Relaxed crystal structures

Ni2ZnGa (Fm-3m), relaxed in r2SCAN:
{"group": "Fm-3m", "cell": {"a": 5.725}, "sites": [["Zn", "4a", 0, 0, 0], ["Ni", "8c", 0.25, 0.25, 0.25], ["Ga", "4b", 0.5, 0.5, 0.5]]}

Ni2BeZn (Fm-3m), relaxed in r2SCAN:
{"group": "Fm-3m", "cell": {"a": 5.482}, "sites": [["Zn", "4a", 0, 0, 0], ["Ni", "8c", 0.25, 0.25, 0.25], ["Be", "4b", 0.5, 0.5, 0.5]]}

Ni2FeAl (Fm-3m), relaxed in r2SCAN:
{"group": "Fm-3m", "cell": {"a": 5.704}, "sites": [["Fe", "4a", 0, 0, 0], ["Ni", "8c", 0.25, 0.25, 0.25], ["Al", "4b", 0.5, 0.5, 0.5]]}
